Relaxed crystal structures

Mo2N (P63/mmc), relaxed in r2SCAN:
{"group": "P6_3/mmc", "cell": {"a": 2.856, "c": 10.208}, "sites": [["Mo", "4f", "1/3", "2/3", 0.6128], ["N", "2c", "1/3", "2/3", 0.25]]}

Mo2N (Cmcm), relaxed in r2SCAN:
{"group": "Cmcm", "cell": {"a": 2.917, "b": 4.861, "c": 10.151}, "sites": [["Mo", "8f", 0, 0.3058, 0.6116], ["N", "4c", 0, 0.3587, 0.25]]}

Mo3N (Amm2), relaxed in r2SCAN:
{"group": "Amm2", "cell": {"a": 7.33, "b": 3.022, "c": 4.676}, "sites": [["Mo", "2a", 0, 0, 0.44], ["Mo", "4c", 0.3075, 0, -0.043], ["N", "2b", 0.5, 0, 0.3005]]}

Mo3N2 (P63/mmc), relaxed in r2SCAN:
{"group": "P6_3/mmc", "cell": {"a": 2.873, "c": 15.658}, "sites": [["Mo", "2c", "1/3", "2/3", 0.25], ["Mo", "4f", "1/3", "2/3", 0.07], ["N", "4f", "1/3", "2/3", 0.6621]]}

Mo5N6 (P63/mcm), relaxed in r2SCAN:
{"group": "P6_3/mcm", "cell": {"a": 4.898, "c": 11.04}, "sites": [["Mo", "6g", 0.673, 0, 0.25], ["Mo", "4d", "1/3", "2/3", 0], ["N", "12k", 0.3384, 0, 0.1323]]}

Mo5N6 (P63/mcm), relaxed in LDA:
{"group": "P6_3/mcm", "cell": {"a": 4.823, "c": 10.997}, "sites": [["Mo", "2a", 0, 0, 0.25], ["Mo", "4c", "1/3", "2/3", 0.25], ["Mo", "4d", "1/3", "2/3", 0], ["N", "12k", 0.3337, 0, 0.1303]]}

Mo5N3 (P63/mmc), relaxed in r2SCAN:
{"group": "P6_3/mmc", "cell": {"a": 2.873, "c": 25.685}, "sites": [["Mo", "2b", 0, 0, 0.25], ["Mo", "4e", 0, 0, 0.1406], ["Mo", "4f", "1/3", "2/3", 0.0529], ["N", "4f", "1/3", "2/3", 0.1958], ["N", "2a", 0, 0, 0]]}

Mo2N (P63/mmc), relaxed in r2SCAN:
{"group": "P6_3/mmc", "cell": {"a": 2.864, "c": 20.243}, "sites": [["Mo", "4e", 0, 0, 0.1808], ["Mo", "4f", "1/3", "2/3", 0.0673], ["N", "2c", "1/3", "2/3", 0.25], ["N", "2a", 0, 0, 0]]}
